Relaxed surfaces of Ge17Se2 (R-3m)

Miller indices refer to the conventional cell with roughly a = 4.0 Å, c = 94.1 Å. A slab's termination, or an adsorbate's site, needn't be the most stable one. Unless it was free, the lattice is the bulk crystal's, which may come from another functional.

A (0001) slab (34 Ge and 4 Se atoms), relaxed in PBEsol:
38
Lattice="4.0303 0 0 0 6.9807 0 0 0 45.2909" pbc="T T F"
Ge 0 0.174 7.427
Se 0 2.384 8.42
Se 2.015 5.803 8.44
Ge 0 2.306 10.776
Ge 2.015 5.851 10.855
Ge 2.015 1.194 11.633
Ge 0 4.635 11.576
Ge 0 4.649 14.046
Ge 2.015 1.162 14.081
Ge 2.015 3.492 14.877
Ge 0 6.972 14.88
Ge 2.015 3.492 17.335
Ge 0 6.976 17.338
Ge 0 2.326 18.143
Ge 2.015 5.816 18.151
Ge 0 2.326 20.603
Ge 2.015 5.817 20.608
Ge 2.015 1.164 21.416
Ge 0 4.653 21.416
Ge 2.015 1.163 23.875
Ge 0 4.654 23.874
Ge 0 0.001 24.688
Ge 2.015 3.491 24.683
Ge 0 0.001 27.148
Ge 2.015 3.491 27.14
Ge 0 2.331 27.953
Ge 2.015 5.815 27.956
Ge 0 2.336 30.411
Ge 2.015 5.815 30.414
Ge 2.015 1.165 31.21
Ge 0 4.659 31.245
Ge 2.015 1.133 33.658
Ge 0 4.673 33.715
Ge 2.015 3.457 34.435
Ge 0 0.021 34.515
Se 2.015 3.505 36.851
Se 0 6.923 36.871
Ge 0 2.153 37.864

A (10-17) slab (68 Ge and 8 Se atoms), relaxed in PBEsol with the first 28 atoms held:
76
Lattice="4.0303 0 0 -2.0151 32.4301 0 0 0 27.4203" pbc="T T F"
Ge 2.015 25.587 11.243
Ge 2.015 16.29 11.251
Ge 0 19.745 11.557
Se 0 28.947 11.573
Ge 2.015 23.205 11.861
Ge 0 26.64 12.172
Ge 2.015 30.677 12.326
Ge 2.015 2.284 12.481
Ge 0 5.719 12.792
Ge 2.015 9.179 13.096
Se 0 32.407 13.079
Ge 0 3.337 13.41
Ge 0 12.634 13.402
Ge 2.015 6.8 13.713
Ge 2.015 16.09 13.707
Ge 0 10.255 14.019
Ge 0 19.545 14.012
Ge 2.015 13.711 14.324
Ge 2.015 23.001 14.318
Ge 0 17.166 14.63
Ge 0 26.463 14.621
Ge 2.015 20.622 14.935
Se 2.015 29.823 14.952
Ge 0 24.082 15.239
Ge 2.015 27.517 15.55
Ge 0 31.554 15.705
Ge 0 3.16 15.859
Ge 2.015 6.595 16.17
Ge 0 17.197 6.853
Ge 0 9.471 7.203
Ge 2.015 10.949 7.584
Ge 0 24.417 7.558
Ge 2.015 13.382 7.693
Ge 0 14.862 7.909
Ge 2.015 18.15 7.993
Ge 2.015 20.591 8.211
Se 2.015 27.689 8.186
Ge 0 22.03 8.515
Ge 2.015 25.282 8.794
Ge 0 29.168 8.969
Ge 2.015 5.066 9.119
Ge 0 8.485 9.58
Se 2.015 31.455 9.709
Ge 0 1.298 9.855
Ge 2.015 2.697 10.002
Ge 2.015 11.87 10.022
Ge 0 6.025 10.266
Ge 0 15.196 10.352
Ge 2.015 18.712 10.557
Ge 2.015 9.436 10.669
Ge 0 12.855 11.011
Ge 0 22.11 10.979
Ge 0 10.027 16.412
Se 0 0.861 16.601
Ge 2.015 4.243 16.802
Ge 2.015 13.435 16.752
Ge 0 7.689 17.055
Ge 0 16.793 17.153
Ge 2.015 11.006 17.39
Ge 2.015 20.181 17.428
Ge 0 21.57 17.715
Ge 0 24.036 17.725
Ge 0 14.354 17.856
Ge 2.015 27.189 18.036
Ge 2.015 17.792 18.232
Ge 0 28.577 18.189
Se 0 30.845 18.337
Ge 2.015 24.841 19.005
Ge 0 0.722 19.184
Ge 2.015 4.614 19.257
Ge 0 7.921 19.513
Ge 2.015 9.41 19.726
Ge 2.015 11.846 19.832
Se 2.015 2.223 19.928
Ge 0 13.331 20.219
Ge 0 5.531 20.456

A (1 0 -1 10) slab (68 Ge and 8 Se atoms), relaxed in PBEsol:
76
Lattice="4.0303 0 0 0 33.4775 0 0 0 24.8675" pbc="T T F"
Ge 2.015 10.289 6.248
Ge 0 6.871 6.295
Ge 2.015 17.162 6.914
Ge 0 33.181 6.874
Ge 2.015 7.997 7.187
Ge 0 11.256 7.16
Ge 2.015 23.987 7.278
Se 0 27.377 7.306
Ge 2.015 3.321 7.424
Ge 0 4.725 7.544
Ge 2.015 0.939 7.764
Ge 2.015 29.004 7.842
Ge 0 18.112 7.919
Ge 0 13.547 7.97
Ge 2.015 14.949 8.039
Ge 0 25.121 8.243
Se 0 31.218 8.264
Ge 0 20.441 8.65
Ge 2.015 21.893 8.651
Ge 2.015 8.583 9.616
Ge 0 5.033 10.021
Ge 2.015 1.643 10.166
Ge 0 12.403 10.217
Ge 0 9.888 10.298
Ge 2.015 15.55 10.421
Se 2.015 29.173 10.396
Ge 0 25.722 10.646
Ge 2.015 6.32 10.653
Ge 0 31.189 10.811
Ge 0 19.306 10.91
Ge 0 2.78 11.039
Ge 0 16.825 11.041
Ge 2.015 22.362 11.079
Se 2.015 32.916 11.31
Ge 2.015 13.272 11.374
Ge 2.015 26.948 11.351
Ge 0 23.565 11.76
Ge 2.015 20.139 12.086
Ge 0 9.699 12.782
Ge 2.015 6.273 13.107
Ge 0 2.89 13.516
Ge 0 16.567 13.494
Se 0 30.4 13.557
Ge 0 7.477 13.789
Ge 2.015 13.014 13.826
Ge 2.015 27.059 13.829
Ge 2.015 10.533 13.958
Ge 2.015 32.127 14.056
Ge 2.015 4.116 14.222
Ge 0 23.518 14.215
Ge 0 14.289 14.446
Se 0 0.665 14.472
Ge 2.015 19.951 14.569
Ge 2.015 17.435 14.65
Ge 0 28.195 14.702
Ge 2.015 24.805 14.847
Ge 0 21.256 15.252
Ge 0 7.946 16.216
Ge 2.015 9.398 16.217
Ge 2.015 4.718 16.625
Se 2.015 32.098 16.603
Ge 0 14.89 16.828
Ge 2.015 11.726 16.949
Ge 2.015 16.292 16.897
Ge 0 0.835 17.026
Ge 0 28.899 17.104
Ge 2.015 25.113 17.323
Ge 0 26.518 17.443
Se 2.015 2.462 17.562
Ge 0 5.852 17.589
Ge 2.015 18.582 17.707
Ge 0 21.842 17.68
Ge 0 12.676 17.953
Ge 2.015 30.135 17.994
Ge 0 19.549 18.62
Ge 2.015 22.967 18.572

A (10-17) slab (68 Ge and 8 Se atoms), relaxed in PBEsol with the first 28 atoms held:
76
Lattice="4.0303 0 0 -2.0151 32.4301 0 0 0 27.4076" pbc="T T F"
Ge 0 17.992 11.245
Se 0 27.194 11.261
Ge 2.015 21.452 11.549
Ge 0 24.887 11.86
Ge 2.015 28.924 12.015
Ge 2.015 0.531 12.169
Ge 0 3.966 12.48
Ge 2.015 7.426 12.784
Se 0 30.654 12.768
Ge 0 1.584 13.098
Ge 0 10.881 13.09
Ge 2.015 5.047 13.402
Ge 2.015 14.337 13.395
Ge 0 8.502 13.707
Ge 0 17.792 13.701
Ge 2.015 11.958 14.012
Ge 2.015 21.248 14.006
Ge 0 15.413 14.318
Ge 0 24.71 14.31
Ge 2.015 18.869 14.623
Se 2.015 28.07 14.64
Ge 0 22.329 14.928
Ge 2.015 25.764 15.238
Ge 0 29.801 15.393
Ge 0 1.407 15.548
Ge 2.015 4.842 15.858
Se 2.015 31.531 16.146
Ge 0 8.302 16.163
Ge 2.015 9.738 7.062
Ge 0 22.537 7.269
Ge 0 14.721 7.463
Ge 0 8.361 7.668
Ge 2.015 16.207 7.839
Se 2.015 25.874 7.872
Ge 2.015 18.647 7.954
Ge 0 20.135 8.195
Ge 2.015 23.459 8.465
Ge 2.015 3.237 8.725
Ge 0 27.362 8.653
Se 2.015 29.658 9.392
Ge 0 6.582 9.456
Ge 2.015 31.928 9.535
Ge 2.015 10.032 9.629
Ge 2.015 0.894 9.689
Ge 0 13.672 9.829
Ge 0 4.11 9.956
Ge 2.015 17.001 10.283
Ge 2.015 7.676 10.405
Ge 0 11.228 10.547
Ge 0 20.352 10.659
Ge 2.015 23.805 10.913
Ge 2.015 14.58 10.955
Ge 2.015 2.489 16.494
Ge 2.015 11.714 16.452
Ge 0 5.943 16.749
Ge 0 15.066 16.861
Ge 2.015 18.619 17.003
Ge 2.015 9.294 17.125
Ge 0 22.185 17.451
Ge 0 12.623 17.579
Ge 2.015 25.4 17.719
Ge 2.015 16.263 17.778
Ge 0 26.796 17.872
Ge 0 19.713 17.952
Se 0 29.067 18.016
Ge 2.015 23.058 18.682
Ge 2.015 31.363 18.755
Ge 2.015 2.836 18.943
Ge 0 6.16 19.212
Se 2.015 0.42 19.536
Ge 2.015 7.648 19.454
Ge 2.015 10.087 19.569
Ge 0 17.933 19.739
Ge 0 11.574 19.944
Ge 0 3.757 20.138
Ge 2.015 16.557 20.345

A (10-17) slab (68 Ge and 8 Se atoms), relaxed in PBEsol with the first 29 atoms held:
76
Lattice="4.0303 0 0 -2.0151 32.4301 0 0 0 27.2593" pbc="T T F"
Ge 2.015 5.967 11.412
Ge 2.015 15.264 11.404
Ge 0 9.429 11.715
Ge 0 18.719 11.709
Ge 2.015 12.885 12.021
Ge 2.015 22.175 12.015
Ge 0 16.34 12.326
Ge 0 25.631 12.32
Ge 2.015 19.796 12.632
Ge 2.015 29.093 12.624
Ge 0 23.252 12.937
Se 2.015 0.023 12.954
Ge 2.015 26.711 13.242
Ge 0 30.146 13.552
Ge 0 1.753 13.707
Ge 2.015 5.79 13.862
Ge 0 9.225 14.172
Se 2.015 3.483 14.46
Ge 2.015 12.685 14.477
Ge 0 6.843 14.79
Ge 0 16.14 14.782
Ge 2.015 10.306 15.094
Ge 2.015 19.596 15.088
Ge 0 13.761 15.399
Ge 0 23.051 15.393
Ge 2.015 17.217 15.705
Ge 2.015 26.507 15.698
Ge 0 20.672 16.01
Ge 0 29.97 16.002
Ge 2.015 3.874 6.649
Ge 2.015 10.846 7.259
Ge 2.015 32.357 7.309
Se 2.015 1.568 7.767
Ge 0 4.768 7.88
Ge 0 7.194 7.946
Ge 0 21.397 8.233
Ge 2.015 8.556 8.303
Ge 0 11.634 8.529
Ge 0 14.072 8.527
Ge 2.015 17.844 8.599
Ge 0 28.332 8.839
Ge 2.015 15.405 8.918
Ge 0 19.083 9.217
Ge 2.015 22.169 9.515
Ge 2.015 24.613 9.524
Se 2.015 31.57 9.7
Ge 0 26.005 9.821
Ge 2.015 29.075 10.124
Ge 2.015 0.925 10.431
Ge 0 4.996 10.38
Ge 2.015 8.333 10.792
Se 0 2.63 11.039
Ge 0 11.837 11.051
Ge 2.015 24.137 16.324
Se 0 1.027 16.368
Ge 0 27.583 16.632
Ge 2.015 31.104 16.884
Ge 2.015 2.91 17.233
Ge 0 6.79 17.26
Ge 2.015 9.933 17.59
Ge 0 11.336 17.861
Ge 0 13.778 17.902
Se 0 4.474 18.02
Ge 2.015 16.892 18.197
Ge 2.015 7.602 18.54
Ge 0 18.282 18.471
Ge 0 20.721 18.523
Ge 2.015 23.841 18.819
Ge 0 25.222 19.119
Ge 0 27.667 19.133
Ge 2.015 14.573 19.18
Ge 2.015 30.812 19.367
Ge 0 32.209 19.516
Se 2.015 2.013 19.72
Ge 2.015 21.509 19.788
Ge 2.015 28.505 20.373

A (01-15) slab (51 Ge and 6 Se atoms), relaxed in PBEsol with the first 23 atoms held:
57
Lattice="4.0303 0 0 2.0151 31.9253 0 0 0 23.9298" pbc="T T F"
Ge 4.03 18.531 10.072
Ge 2.015 25.153 10.116
Ge 2.015 1.048 10.382
Ge 4.03 7.67 10.426
Ge 2.015 14.309 10.473
Ge 4.03 20.948 10.52
Se 2.015 27.497 10.55
Ge 4.03 1.609 11.669
Ge 2.015 8.255 11.717
Ge 4.03 14.894 11.764
Ge 2.015 21.537 11.812
Ge 4.03 28.745 11.965
Ge 4.03 4.029 12.118
Ge 2.015 10.672 12.165
Ge 4.03 17.31 12.212
Ge 2.015 23.956 12.261
Ge 2.015 4.618 13.41
Se 2.015 29.994 13.38
Ge 4.03 11.256 13.457
Ge 2.015 17.895 13.504
Ge 4.03 24.518 13.548
Ge 4.03 0.412 13.814
Ge 2.015 7.034 13.858
Ge 2.015 20.748 7.262
Se 4.03 26.587 7.409
Ge 2.015 7.305 7.879
Ge 4.03 0.902 8.086
Ge 2.015 2.39 8.07
Ge 4.03 8.776 8.12
Ge 2.015 28.169 8.124
Ge 4.03 14.308 8.224
Ge 2.015 15.771 8.201
Ge 4.03 21.957 8.251
Ge 4.03 11.606 8.497
Ge 2.015 4.863 8.68
Ge 2.015 18.337 8.669
Ge 4.03 24.526 8.83
Se 4.03 30.617 9.886
Ge 4.03 5.249 10.032
Ge 2.015 11.861 9.971
Ge 2.015 20.317 13.898
Ge 4.03 13.705 13.959
Se 4.03 26.874 14.043
Ge 2.015 1.04 15.1
Ge 4.03 20.703 15.25
Ge 4.03 7.228 15.261
Ge 2.015 13.96 15.433
Ge 2.015 3.608 15.679
Ge 4.03 9.794 15.728
Ge 2.015 11.257 15.706
Ge 2.015 16.79 15.81
Ge 2.015 24.664 15.844
Ge 2.015 29.322 15.806
Ge 4.03 23.175 15.86
Ge 4.03 18.261 16.051
Se 4.03 30.904 16.521
Ge 4.03 4.817 16.668
